Relaxed point defects in Ti4Fe4Si7 (I4/mmm)

Each is one defect in a periodic cell, named by the atoms that it adds and removes. Nearby atoms may have rearranged, and its site needn't be the most stable one. Unless it was free, the lattice is the bulk crystal's, which may come from another functional.

One Ti vacancy (Fe32Si56Ti31), relaxed in r2SCAN:
119
Lattice="0 0 -9.6552 -12.6717 0 0 0 12.6717 0" pbc="T T T"
Si -12.65 0 -8.451
Fe -10.755 4.416 -8.458
Fe -10.754 8.255 -8.458
Fe -8.247 1.92 -8.442
Fe -4.449 1.9 -8.449
Fe -1.894 4.437 -8.449
Si -6.332 6.336 -8.448
Fe -1.894 8.235 -8.449
Fe -8.247 10.752 -8.443
Fe -4.448 10.772 -8.449
Si -8.988 0 -7.291
Si -3.698 0 -7.245
Si -6.342 1.188 -7.237
Ti -10.963 1.713 -7.231
Ti -1.722 1.696 -7.24
Si -12.67 3.677 -7.239
Si -3.734 3.738 -7.244
Si -8.915 3.754 -7.221
Ti -6.324 3.918 -7.239
Si -11.471 6.336 -7.248
Ti -8.754 6.336 -7.24
Ti -3.902 6.336 -7.242
Si -1.175 6.336 -7.242
Ti -6.324 8.754 -7.239
Si -8.915 8.918 -7.221
Si -3.734 8.934 -7.244
Si -12.67 8.994 -7.239
Ti -10.963 10.959 -7.231
Ti -1.722 10.975 -7.24
Si -6.342 11.484 -7.237
Si -0.019 0 -6.034
Fe -8.232 1.902 -6.029
Fe -4.44 1.902 -6.034
Fe -10.77 4.429 -6.038
Fe -1.895 4.436 -6.034
Si -6.328 6.336 -6.034
Fe -10.77 8.242 -6.038
Fe -1.895 8.236 -6.035
Fe -8.232 10.77 -6.029
Fe -4.44 10.769 -6.034
Ti -10.237 0 -4.828
Si -7.532 0 -4.828
Si -5.161 0 -4.828
Ti -2.452 0 -4.828
Ti -0.002 2.408 -4.828
Si -10.075 2.594 -4.828
Si -2.597 2.596 -4.828
Si -6.337 2.659 -4.828
Ti -8.039 4.633 -4.828
Ti -4.625 4.626 -4.828
Si -12.667 5.148 -4.828
Si -10.022 6.336 -4.828
Si -2.652 6.336 -4.828
Si -12.667 7.523 -4.828
Ti -8.039 8.038 -4.828
Ti -4.625 8.046 -4.828
Si -6.337 10.013 -4.828
Si -10.075 10.077 -4.828
Si -2.597 10.076 -4.828
Ti -0.002 10.264 -4.828
Si -0.019 0 -3.621
Fe -8.232 1.902 -3.626
Fe -4.44 1.902 -3.621
Fe -10.77 4.429 -3.617
Fe -1.895 4.436 -3.621
Si -6.328 6.336 -3.621
Fe -10.77 8.242 -3.617
Fe -1.895 8.236 -3.621
Fe -8.232 10.77 -3.626
Fe -4.44 10.769 -3.621
Si -8.988 0 -2.364
Si -3.698 0 -2.41
Si -6.342 1.188 -2.419
Ti -10.963 1.713 -2.424
Ti -1.722 1.696 -2.415
Si -12.67 3.677 -2.417
Si -3.734 3.738 -2.411
Si -8.915 3.754 -2.434
Ti -6.324 3.918 -2.417
Si -11.471 6.336 -2.407
Ti -8.754 6.336 -2.415
Ti -3.902 6.336 -2.413
Si -1.175 6.336 -2.413
Ti -6.324 8.754 -2.417
Si -8.915 8.918 -2.434
Si -3.734 8.934 -2.412
Si -12.67 8.994 -2.417
Ti -10.963 10.959 -2.424
Ti -1.722 10.975 -2.415
Si -6.342 11.484 -2.419
Si -12.65 0 -1.204
Fe -8.247 1.92 -1.213
Fe -4.449 1.9 -1.206
Fe -10.755 4.416 -1.197
Fe -1.894 4.437 -1.206
Si -6.332 6.336 -1.208
Fe -1.894 8.235 -1.206
Fe -10.754 8.255 -1.197
Fe -8.247 10.752 -1.213
Fe -4.448 10.772 -1.206
Si -7.603 0 0
Si -5.202 0 0
Ti -2.421 0 0
Ti -0.023 2.434 0
Si -10.121 2.469 0
Si -2.606 2.595 0
Si -6.346 2.664 0
Ti -8.052 4.626 0
Ti -4.622 4.634 0
Si -12.66 5.146 0
Si -10.019 6.336 0
Si -2.648 6.336 0
Si -12.659 7.526 0
Ti -8.052 8.046 0
Ti -4.622 8.038 0
Si -6.346 10.007 0
Si -2.605 10.076 0
Si -10.121 10.202 0
Ti -0.023 10.237 0

One Fe vacancy (Fe31Si56Ti32, net moment 2.1 μB), relaxed in r2SCAN:
119
Lattice="0 0 -9.6552 -12.6717 0 0 0 12.6717 0" pbc="T T T"
Ti -2.431 0.001 -9.654
Ti -12.666 2.444 -9.65
Si -2.596 2.603 -9.651
Si -10.074 2.619 -9.63
Si -10.133 9.98 -9.595
Si -6.349 10.017 -9.647
Si -2.601 10.072 -9.636
Si -7.54 12.65 -9.635
Si -5.163 12.668 -9.648
Si -6.326 6.333 -8.452
Fe -1.816 8.241 -8.453
Si -0.002 0.009 -8.444
Fe -8.239 1.891 -8.449
Fe -4.438 1.898 -8.448
Fe -10.766 4.52 -8.444
Fe -1.884 4.451 -8.448
Fe -8.286 10.721 -8.448
Fe -4.444 10.769 -8.448
Si -8.935 3.735 -7.26
Si -9.027 8.875 -7.302
Si -3.717 8.933 -7.267
Si -6.357 11.468 -7.261
Si -6.339 1.173 -7.249
Ti -10.96 1.712 -7.237
Ti -1.706 1.715 -7.239
Si -12.659 3.696 -7.237
Si -3.733 3.74 -7.245
Ti -6.335 3.905 -7.243
Ti -8.747 6.318 -7.238
Ti -3.892 6.341 -7.246
Si -1.158 6.344 -7.241
Ti -6.348 8.761 -7.239
Si -12.592 8.961 -7.229
Ti -10.971 10.976 -7.219
Ti -1.695 10.961 -7.231
Si -8.991 12.659 -7.249
Si -3.679 12.667 -7.242
Si -11.453 6.366 -7.114
Si -0.003 0.008 -6.029
Fe -8.238 1.894 -6.035
Fe -4.439 1.895 -6.037
Fe -10.759 4.422 -6.024
Fe -1.896 4.442 -6.037
Si -6.329 6.336 -6.04
Fe -10.764 8.234 -6.042
Fe -1.889 8.25 -6.04
Fe -8.246 10.742 -6.042
Fe -4.441 10.766 -6.038
Ti -2.428 0.004 -4.828
Ti -0.003 2.435 -4.822
Si -10.077 2.585 -4.817
Si -2.599 2.603 -4.826
Si -6.336 2.653 -4.829
Ti -8.046 4.625 -4.835
Ti -4.621 4.629 -4.829
Si -12.661 5.158 -4.842
Si -10.013 6.341 -4.835
Si -2.648 6.344 -4.835
Si -12.658 7.534 -4.832
Ti -8.047 8.042 -4.834
Ti -4.626 8.043 -4.838
Si -6.34 10.01 -4.828
Si -10.086 10.073 -4.825
Si -2.596 10.082 -4.827
Ti -0.002 10.251 -4.82
Ti -10.245 12.663 -4.832
Si -7.528 12.66 -4.837
Si -5.156 12.668 -4.831
Si -0.001 0.005 -3.616
Fe -8.236 1.895 -3.619
Fe -4.439 1.897 -3.621
Fe -10.766 4.438 -3.615
Fe -1.889 4.446 -3.621
Si -6.33 6.335 -3.626
Fe -10.767 8.24 -3.621
Fe -1.898 8.241 -3.626
Fe -8.241 10.766 -3.621
Fe -4.441 10.772 -3.622
Si -3.683 -0.001 -2.412
Si -6.339 1.179 -2.411
Ti -10.964 1.71 -2.404
Ti -1.707 1.715 -2.412
Si -12.664 3.688 -2.406
Si -8.925 3.74 -2.415
Si -3.732 3.737 -2.415
Ti -6.331 3.908 -2.413
Si -11.474 6.349 -2.41
Ti -8.757 6.334 -2.422
Ti -3.901 6.333 -2.42
Si -1.178 6.347 -2.399
Ti -6.345 8.762 -2.41
Si -8.935 8.921 -2.416
Si -3.751 8.93 -2.424
Si -12.667 8.995 -2.406
Ti -10.966 10.96 -2.408
Ti -1.711 10.962 -2.406
Si -6.348 11.48 -2.405
Si -8.997 12.668 -2.414
Si 0 0.007 -1.201
Fe -8.242 1.895 -1.203
Fe -4.441 1.897 -1.205
Fe -10.758 4.447 -1.202
Fe -1.894 4.44 -1.205
Si -6.327 6.333 -1.213
Fe -10.774 8.244 -1.199
Fe -1.914 8.249 -1.217
Fe -8.266 10.762 -1.2
Fe -4.442 10.77 -1.206
Si -12.642 7.554 -0.128
Si -6.34 2.657 0.001
Ti -8.046 4.641 -0.011
Ti -4.621 4.63 -0.003
Si -12.664 5.178 -0.001
Si -2.64 6.348 -0.005
Si -10.046 6.416 -0.013
Ti -8.032 8.036 -0.023
Ti -4.624 8.047 -0.005
Ti -0.018 10.261 -0.003
Ti -10.246 12.66 -0.003

One Si vacancy (Fe32Si55Ti32), relaxed in r2SCAN:
119
Lattice="0 0 -9.6552 -12.6717 0 0 0 12.6717 0" pbc="T T T"
Fe -10.765 4.431 -8.45
Fe -10.764 8.24 -8.45
Si -12.641 0 -8.447
Fe -8.247 1.83 -8.442
Fe -4.45 1.879 -8.448
Fe -1.906 4.436 -8.45
Si -6.344 6.336 -8.45
Fe -1.906 8.236 -8.45
Fe -8.247 10.842 -8.442
Fe -4.45 10.793 -8.448
Si -9.004 0 -7.2
Si -3.658 0 -7.233
Si -6.343 1.176 -7.197
Ti -10.97 1.715 -7.231
Ti -1.696 1.71 -7.245
Si -8.931 3.738 -7.24
Si -3.745 3.734 -7.242
Si -0.002 3.687 -7.244
Ti -6.341 3.899 -7.244
Si -11.487 6.336 -7.241
Ti -8.766 6.336 -7.241
Ti -3.917 6.336 -7.244
Si -1.189 6.336 -7.245
Ti -6.34 8.772 -7.244
Si -8.931 8.934 -7.241
Si -3.745 8.938 -7.242
Si -0.002 8.984 -7.244
Ti -10.971 10.957 -7.231
Ti -1.696 10.961 -7.245
Si -6.342 11.495 -7.196
Si 0 0 -6.032
Fe -8.246 1.909 -6.029
Fe -4.438 1.894 -6.035
Fe -10.776 4.438 -6.037
Fe -1.903 4.436 -6.036
Si -6.34 6.336 -6.036
Fe -10.775 8.234 -6.037
Fe -1.903 8.236 -6.036
Fe -8.246 10.763 -6.029
Fe -4.438 10.778 -6.035
Ti -10.248 0 -4.828
Si -7.534 0 -4.828
Si -5.163 0 -4.828
Ti -2.427 0 -4.828
Ti -0.001 2.429 -4.828
Si -10.082 2.602 -4.828
Si -2.598 2.595 -4.828
Si -6.341 2.65 -4.828
Ti -8.046 4.624 -4.828
Ti -4.633 4.622 -4.828
Si -0.003 5.152 -4.828
Si -10.02 6.336 -4.828
Si -2.662 6.336 -4.828
Si -0.003 7.52 -4.828
Ti -8.045 8.047 -4.828
Ti -4.633 8.05 -4.828
Si -6.341 10.021 -4.828
Si -10.083 10.07 -4.828
Si -2.598 10.076 -4.828
Ti -0.001 10.243 -4.828
Si 0 0 -3.623
Fe -8.246 1.909 -3.626
Fe -4.438 1.894 -3.62
Fe -10.776 4.438 -3.619
Fe -1.903 4.436 -3.619
Si -6.34 6.336 -3.62
Fe -10.775 8.234 -3.619
Fe -1.903 8.236 -3.619
Fe -8.246 10.763 -3.626
Fe -4.438 10.778 -3.621
Si -9.004 0 -2.455
Si -6.343 1.176 -2.459
Si -6.342 11.495 -2.459
Si -3.658 0 -2.422
Ti -10.97 1.715 -2.424
Ti -1.696 1.71 -2.41
Si -8.931 3.738 -2.415
Si -3.745 3.734 -2.413
Si -0.002 3.687 -2.411
Ti -6.341 3.899 -2.411
Si -11.487 6.336 -2.414
Ti -8.766 6.336 -2.414
Ti -3.917 6.336 -2.412
Si -1.189 6.336 -2.411
Ti -6.34 8.772 -2.411
Si -8.931 8.934 -2.415
Si -3.745 8.938 -2.413
Si -0.002 8.984 -2.411
Ti -10.971 10.957 -2.424
Ti -1.696 10.961 -2.41
Si -12.641 0 -1.208
Fe -8.247 1.83 -1.213
Fe -4.45 1.879 -1.207
Fe -10.765 4.431 -1.205
Fe -1.906 4.436 -1.206
Si -6.344 6.336 -1.205
Fe -10.764 8.24 -1.205
Fe -1.906 8.236 -1.206
Fe -8.247 10.842 -1.213
Fe -4.45 10.793 -1.207
Ti -10.158 0 0
Si -4.962 0 0
Ti -2.338 0 0
Ti -12.666 2.432 0
Si -10.061 2.585 0
Si -6.363 2.577 0
Si -2.601 2.592 0
Ti -8.04 4.594 0
Ti -4.649 4.604 0
Si -0.001 5.15 0
Si -10.002 6.336 0
Si -2.675 6.336 0
Si -0.001 7.522 0
Ti -8.039 8.077 0
Ti -4.649 8.068 0
Si -10.061 10.086 0
Si -6.362 10.094 0
Si -2.601 10.079 0
Ti -12.666 10.24 0
